Relaxed crystal structures

NbPd15Se32 (P1), relaxed in r2SCAN:
{"group": "P1", "cell": {"a": 10.432, "b": 11.672, "c": 11.133, "alpha": 71.51, "beta": 69.5, "gamma": 112.13}, "sites": [["Nb", "1a", 0.1773, 0.0737, 0.6957], ["Pd", "1a", 0.1235, 0.3088, 0.938], ["Pd", "1a", 0.8787, 0.4412, 0.8117], ["Pd", "1a", 0.8729, 0.687, 0.0632], ["Pd", "1a", 0.6189, 0.8118, 0.9377], ["Pd", "1a", 0.6266, 0.0628, 0.1866], ["Pd", "1a", 0.3768, 0.1904, 0.0648], ["Pd", "1a", 0.3728, 0.4384, 0.3136], ["Pd", "1a", 0.1241, 0.5634, 0.1873], ["Pd", "1a", 0.1241, 0.8083, 0.4344], ["Pd", "1a", 0.8757, 0.9372, 0.3134], ["Pd", "1a", 0.8771, 0.1869, 0.5616], ["Pd", "1a", 0.6239, 0.3121, 0.4335], ["Pd", "1a", 0.6346, 0.569, 0.6902], ["Pd", "1a", 0.3786, 0.6842, 0.5599], ["Pd", "1a", 0.3599, 0.9325, 0.8125], ["Se", "1a", 0.086, 0.2602, 0.6302], ["Se", "1a", 0.9143, 0.2334, 0.8736], ["Se", "1a", 0.8331, 0.9448, 0.6677], ["Se", "1a", 0.1607, 0.5474, 0.8309], ["Se", "1a", 0.8405, 0.648, 0.7533], ["Se", "1a", 0.6631, 0.6108, 0.9991], ["Se", "1a", 0.6122, 0.3376, 0.8032], ["Se", "1a", 0.9076, 0.9271, 0.9645], ["Se", "1a", 0.5746, 0.0135, 0.8756], ["Se", "1a", 0.417, 0.9881, 0.1197], ["Se", "1a", 0.3301, 0.6955, 0.9162], ["Se", "1a", 0.6719, 0.3084, 0.0846], ["Se", "1a", 0.3336, 0.3909, 0.0024], ["Se", "1a", 0.166, 0.3625, 0.2454], ["Se", "1a", 0.084, 0.0684, 0.041], ["Se", "1a", 0.4149, 0.681, 0.211], ["Se", "1a", 0.0812, 0.7641, 0.1296], ["Se", "1a", 0.9115, 0.7317, 0.3745], ["Se", "1a", 0.8368, 0.446, 0.1656], ["Se", "1a", 0.155, 0.0469, 0.3343], ["Se", "1a", 0.8354, 0.1399, 0.2524], ["Se", "1a", 0.67, 0.1124, 0.4941], ["Se", "1a", 0.5873, 0.8198, 0.2891], ["Se", "1a", 0.9146, 0.4287, 0.4604], ["Se", "1a", 0.5856, 0.5166, 0.376], ["Se", "1a", 0.4252, 0.4867, 0.6222], ["Se", "1a", 0.3308, 0.1948, 0.4072], ["Se", "1a", 0.6684, 0.8075, 0.5854], ["Se", "1a", 0.3381, 0.8847, 0.4941], ["Se", "1a", 0.1518, 0.8374, 0.7489], ["Se", "1a", 0.0841, 0.5671, 0.5381], ["Se", "1a", 0.4222, 0.1828, 0.7049]]}

Pd15OsSe32 (P-1), relaxed in r2SCAN:
{"group": "P-1", "cell": {"a": 10.357, "b": 10.665, "c": 11.088, "alpha": 111.9, "beta": 110.17, "gamma": 100.84}, "sites": [["Pd", "1a", 0, 0, 0], ["Pd", "1e", 0.5, 0.5, 0], ["Pd", "1f", 0.5, 0, 0.5], ["Pd", "2i", 0.1256, 0.3723, 0.9999], ["Pd", "2i", 0.1263, 0.8742, 0.4987], ["Pd", "2i", 0.2508, 0.2538, 0.5049], ["Pd", "2i", 0.252, 0.7505, 0.0026], ["Pd", "2i", 0.3686, 0.1282, 0.0008], ["Pd", "2i", 0.3718, 0.6333, 0.5083], ["Os", "1g", 0, 0.5, 0.5], ["Se", "2i", 0.0096, 0.0497, 0.36], ["Se", "2i", 0.0506, 0.5086, 0.8663], ["Se", "2i", 0.0724, 0.37, 0.6414], ["Se", "2i", 0.118, 0.8287, 0.1446], ["Se", "2i", 0.1301, 0.9223, 0.853], ["Se", "2i", 0.1631, 0.4, 0.387], ["Se", "2i", 0.1962, 0.2405, 0.1377], ["Se", "2i", 0.2375, 0.7075, 0.6523], ["Se", "2i", 0.258, 0.796, 0.3553], ["Se", "2i", 0.2963, 0.2587, 0.8587], ["Se", "2i", 0.3295, 0.117, 0.6395], ["Se", "2i", 0.3679, 0.5746, 0.1458], ["Se", "2i", 0.3861, 0.672, 0.86], ["Se", "2i", 0.4225, 0.1309, 0.3591], ["Se", "2i", 0.4491, 0.9934, 0.1373], ["Se", "2i", 0.4966, 0.4524, 0.6401]]}

Pd15TcSe32 (P1), no spin, relaxed in r2SCAN:
{"group": "P1", "cell": {"a": 10.398, "b": 11.603, "c": 11.077, "alpha": 71.81, "beta": 69.91, "gamma": 112.17}, "sites": [["Tc", "1a", 0.1607, 0.067, 0.6921], ["Pd", "1a", 0.1213, 0.3095, 0.9397], ["Pd", "1a", 0.8705, 0.435, 0.8125], ["Pd", "1a", 0.8745, 0.6883, 0.0644], ["Pd", "1a", 0.6173, 0.813, 0.9371], ["Pd", "1a", 0.6273, 0.0628, 0.1845], ["Pd", "1a", 0.3789, 0.192, 0.0641], ["Pd", "1a", 0.3736, 0.4364, 0.3139], ["Pd", "1a", 0.1237, 0.563, 0.1866], ["Pd", "1a", 0.1258, 0.8096, 0.4347], ["Pd", "1a", 0.8726, 0.9363, 0.3186], ["Pd", "1a", 0.8803, 0.1866, 0.5624], ["Pd", "1a", 0.6308, 0.3161, 0.4316], ["Pd", "1a", 0.6281, 0.5656, 0.6907], ["Pd", "1a", 0.3806, 0.687, 0.5573], ["Pd", "1a", 0.3494, 0.9355, 0.8096], ["Se", "1a", 0.0895, 0.2522, 0.6322], ["Se", "1a", 0.9124, 0.2301, 0.8732], ["Se", "1a", 0.836, 0.9444, 0.6711], ["Se", "1a", 0.1634, 0.5513, 0.8276], ["Se", "1a", 0.8322, 0.6408, 0.7581], ["Se", "1a", 0.6637, 0.6134, 0.9992], ["Se", "1a", 0.5952, 0.3293, 0.7984], ["Se", "1a", 0.9286, 0.935, 0.9585], ["Se", "1a", 0.5672, 0.0124, 0.8738], ["Se", "1a", 0.4176, 0.9886, 0.1164], ["Se", "1a", 0.323, 0.6968, 0.9131], ["Se", "1a", 0.6687, 0.3066, 0.0848], ["Se", "1a", 0.3327, 0.3915, 0.0035], ["Se", "1a", 0.166, 0.3612, 0.2454], ["Se", "1a", 0.0799, 0.0679, 0.0508], ["Se", "1a", 0.4138, 0.6804, 0.2095], ["Se", "1a", 0.0812, 0.7646, 0.1317], ["Se", "1a", 0.9124, 0.7327, 0.375], ["Se", "1a", 0.8407, 0.4472, 0.1603], ["Se", "1a", 0.1664, 0.0533, 0.3345], ["Se", "1a", 0.8316, 0.138, 0.2571], ["Se", "1a", 0.6691, 0.1121, 0.4967], ["Se", "1a", 0.5874, 0.8198, 0.2864], ["Se", "1a", 0.9176, 0.4286, 0.4587], ["Se", "1a", 0.5874, 0.5172, 0.3754], ["Se", "1a", 0.4234, 0.4874, 0.6185], ["Se", "1a", 0.339, 0.1946, 0.4115], ["Se", "1a", 0.6668, 0.8061, 0.5878], ["Se", "1a", 0.339, 0.8873, 0.4941], ["Se", "1a", 0.1454, 0.8443, 0.7388], ["Se", "1a", 0.0818, 0.5654, 0.5408], ["Se", "1a", 0.4035, 0.182, 0.6924]]}

PdSe2 (C2/c), relaxed in r2SCANh:
{"group": "C2/c", "cell": {"a": 10.858, "b": 4.253, "c": 6.703, "beta": 125.24}, "sites": [["Pd", "4c", 0.25, 0.25, 0], ["Se", "8f", 0.1091, 0.1554, 0.5569]]}

Pd15WSe32 (P-1), relaxed in r2SCAN:
{"group": "P-1", "cell": {"a": 10.286, "b": 10.642, "c": 11.177, "alpha": 111.42, "beta": 110.19, "gamma": 100.81}, "sites": [["Pd", "1a", 0, 0, 0], ["Pd", "1e", 0.5, 0.5, 0], ["Pd", "1f", 0.5, 0, 0.5], ["Pd", "2i", 0.1256, 0.3712, 0.9977], ["Pd", "2i", 0.1257, 0.8748, 0.4991], ["Pd", "2i", 0.251, 0.7496, 0.0028], ["Pd", "2i", 0.2525, 0.2526, 0.5045], ["Pd", "2i", 0.3679, 0.1233, 0.9966], ["Pd", "2i", 0.371, 0.6328, 0.5081], ["W", "1g", 0, 0.5, 0.5], ["Se", "2i", 0.0101, 0.0489, 0.3595], ["Se", "2i", 0.0466, 0.5099, 0.8672], ["Se", "2i", 0.0779, 0.3674, 0.6484], ["Se", "2i", 0.1177, 0.8301, 0.145], ["Se", "2i", 0.1259, 0.9176, 0.8508], ["Se", "2i", 0.1629, 0.3961, 0.3827], ["Se", "2i", 0.2062, 0.2327, 0.1253], ["Se", "2i", 0.2458, 0.7166, 0.6589], ["Se", "2i", 0.2578, 0.7967, 0.3555], ["Se", "2i", 0.2972, 0.2566, 0.8574], ["Se", "2i", 0.3306, 0.1159, 0.6387], ["Se", "2i", 0.3674, 0.5743, 0.1457], ["Se", "2i", 0.3879, 0.6733, 0.8636], ["Se", "2i", 0.4221, 0.1317, 0.3602], ["Se", "2i", 0.4504, 0.9898, 0.135], ["Se", "2i", 0.4982, 0.4533, 0.6402]]}

TaPd15Se32 (P1), relaxed in r2SCAN:
{"group": "P1", "cell": {"a": 9.862, "b": 12.369, "c": 12.34, "alpha": 62.96, "beta": 69.99, "gamma": 109.94}, "sites": [["Ta", "1a", 0.1143, 0.0823, 0.6674], ["Pd", "1a", 0.1246, 0.3129, 0.9373], ["Pd", "1a", 0.8755, 0.4386, 0.8113], ["Pd", "1a", 0.8782, 0.6888, 0.063], ["Pd", "1a", 0.628, 0.8107, 0.9398], ["Pd", "1a", 0.6237, 0.0634, 0.1887], ["Pd", "1a", 0.3764, 0.1893, 0.06], ["Pd", "1a", 0.3714, 0.4291, 0.3242], ["Pd", "1a", 0.1275, 0.5618, 0.1911], ["Pd", "1a", 0.1246, 0.8168, 0.4375], ["Pd", "1a", 0.8731, 0.9375, 0.3116], ["Pd", "1a", 0.881, 0.1834, 0.569], ["Pd", "1a", 0.6277, 0.3101, 0.4406], ["Pd", "1a", 0.625, 0.5636, 0.6875], ["Pd", "1a", 0.3727, 0.6872, 0.5623], ["Pd", "1a", 0.3733, 0.9375, 0.8138], ["Se", "1a", 0.1243, 0.3076, 0.5967], ["Se", "1a", 0.8727, 0.2085, 0.9187], ["Se", "1a", 0.8699, 0.9438, 0.661], ["Se", "1a", 0.1243, 0.5409, 0.834], ["Se", "1a", 0.8728, 0.6655, 0.7115], ["Se", "1a", 0.6221, 0.5778, 1.0505], ["Se", "1a", 0.6282, 0.3362, 0.7893], ["Se", "1a", 0.8828, 0.9214, 0.9586], ["Se", "1a", 0.6223, 0.0377, 0.8384], ["Se", "1a", 0.3748, 0.959, 0.1673], ["Se", "1a", 0.3771, 0.7091, 0.9193], ["Se", "1a", 0.6273, 0.2942, 0.0796], ["Se", "1a", 0.3746, 0.4172, -0.0421], ["Se", "1a", 0.127, 0.3327, 0.2944], ["Se", "1a", 0.1258, 0.0847, 0.0409], ["Se", "1a", 0.3786, 0.6626, 0.2123], ["Se", "1a", 0.1261, 0.7906, 0.0854], ["Se", "1a", 0.8756, 0.7091, 0.4167], ["Se", "1a", 0.879, 0.4596, 0.1684], ["Se", "1a", 0.1246, 0.0447, 0.3294], ["Se", "1a", 0.8741, 0.167, 0.2087], ["Se", "1a", 0.6313, 0.0831, 0.5451], ["Se", "1a", 0.6215, 0.8333, 0.293], ["Se", "1a", 0.8757, 0.411, 0.464], ["Se", "1a", 0.6285, 0.5399, 0.3366], ["Se", "1a", 0.3766, 0.4599, 0.6663], ["Se", "1a", 0.3804, 0.1998, 0.4142], ["Se", "1a", 0.6194, 0.7898, 0.5825], ["Se", "1a", 0.3747, 0.9168, 0.4607], ["Se", "1a", 0.1252, 0.84, 0.7879], ["Se", "1a", 0.1248, 0.5915, 0.5369], ["Se", "1a", 0.3676, 0.1647, 0.7114]]}

Pd15MoSe32 (P-1), relaxed in r2SCAN:
{"group": "P-1", "cell": {"a": 10.384, "b": 10.661, "c": 11.127, "alpha": 111.7, "beta": 110.15, "gamma": 100.94}, "sites": [["Pd", "1a", 0, 0, 0], ["Pd", "1e", 0.5, 0.5, 0], ["Pd", "1f", 0.5, 0, 0.5], ["Pd", "2i", 0.1254, 0.3723, 0.999], ["Pd", "2i", 0.1257, 0.8755, 0.4992], ["Pd", "2i", 0.2507, 0.7497, 0.0016], ["Pd", "2i", 0.2525, 0.2522, 0.5052], ["Pd", "2i", 0.3676, 0.1247, 0.9984], ["Pd", "2i", 0.3745, 0.6323, 0.5071], ["Mo", "1g", 0, 0.5, 0.5], ["Se", "2i", 0.0098, 0.049, 0.3595], ["Se", "2i", 0.0485, 0.5087, 0.8656], ["Se", "2i", 0.079, 0.3644, 0.6483], ["Se", "2i", 0.1177, 0.8283, 0.1441], ["Se", "2i", 0.1269, 0.9195, 0.852], ["Se", "2i", 0.1694, 0.3951, 0.3815], ["Se", "2i", 0.2035, 0.2355, 0.1293], ["Se", "2i", 0.2502, 0.7175, 0.6574], ["Se", "2i", 0.2576, 0.7972, 0.3559], ["Se", "2i", 0.2982, 0.2573, 0.8589], ["Se", "2i", 0.3297, 0.1162, 0.6397], ["Se", "2i", 0.3671, 0.5748, 0.1445], ["Se", "2i", 0.3872, 0.6747, 0.8613], ["Se", "2i", 0.4212, 0.1308, 0.3603], ["Se", "2i", 0.4478, 0.9907, 0.1356], ["Se", "2i", 0.4969, 0.4523, 0.6418]]}

Pd16AuSe31 (P1), relaxed in r2SCAN:
{"group": "P1", "cell": {"a": 10.595, "b": 11.541, "c": 10.997, "alpha": 72.66, "beta": 69.14, "gamma": 113.04}, "sites": [["Pd", "1a", 0.125, 0.0625, 0.6875], ["Pd", "1a", 0.1297, 0.3174, 0.9395], ["Pd", "1a", 0.8772, 0.4398, 0.8192], ["Pd", "1a", 0.88, 0.6911, 0.0666], ["Pd", "1a", 0.628, 0.8155, 0.9445], ["Pd", "1a", 0.6299, 0.0667, 0.1915], ["Pd", "1a", 0.3776, 0.1898, 0.0667], ["Pd", "1a", 0.3736, 0.4352, 0.3222], ["Pd", "1a", 0.1291, 0.5661, 0.192], ["Pd", "1a", 0.1296, 0.8144, 0.4426], ["Pd", "1a", 0.8786, 0.9403, 0.3165], ["Pd", "1a", 0.8828, 0.1936, 0.5677], ["Pd", "1a", 0.6297, 0.3142, 0.4427], ["Pd", "1a", 0.628, 0.5654, 0.6922], ["Pd", "1a", 0.3837, 0.6944, 0.5651], ["Pd", "1a", 0.3781, 0.9406, 0.8172], ["Au", "1a", 0.1288, 0.3102, 0.6117], ["Se", "1a", 0.9256, 0.2431, 0.8694], ["Se", "1a", 0.8439, 0.9527, 0.6721], ["Se", "1a", 0.1715, 0.5613, 0.8382], ["Se", "1a", 0.8343, 0.6406, 0.759], ["Se", "1a", 0.6692, 0.6139, 1.0048], ["Se", "1a", 0.5859, 0.3222, 0.7936], ["Se", "1a", 0.9208, 0.935, 0.963], ["Se", "1a", 0.5884, 0.0183, 0.8808], ["Se", "1a", 0.4213, 0.9893, 0.1266], ["Se", "1a", 0.3384, 0.6982, 0.9185], ["Se", "1a", 0.6695, 0.3085, 0.0913], ["Se", "1a", 0.3354, 0.3913, 0.0078], ["Se", "1a", 0.1657, 0.361, 0.256], ["Se", "1a", 0.0869, 0.073, 0.0423], ["Se", "1a", 0.4166, 0.6819, 0.2178], ["Se", "1a", 0.0885, 0.7683, 0.1313], ["Se", "1a", 0.9198, 0.7379, 0.3783], ["Se", "1a", 0.8388, 0.4476, 0.1689], ["Se", "1a", 0.1688, 0.0574, 0.3394], ["Se", "1a", 0.8389, 0.1432, 0.2566], ["Se", "1a", 0.6736, 0.1136, 0.5043], ["Se", "1a", 0.5904, 0.8236, 0.2918], ["Se", "1a", 0.9195, 0.4335, 0.465], ["Se", "1a", 0.589, 0.5162, 0.3798], ["Se", "1a", 0.4181, 0.4885, 0.6259], ["Se", "1a", 0.3362, 0.1955, 0.4181], ["Se", "1a", 0.6738, 0.8102, 0.5899], ["Se", "1a", 0.3413, 0.8943, 0.5043], ["Se", "1a", 0.1707, 0.8646, 0.7521], ["Se", "1a", 0.0868, 0.5699, 0.5458], ["Se", "1a", 0.4175, 0.1831, 0.7151]]}
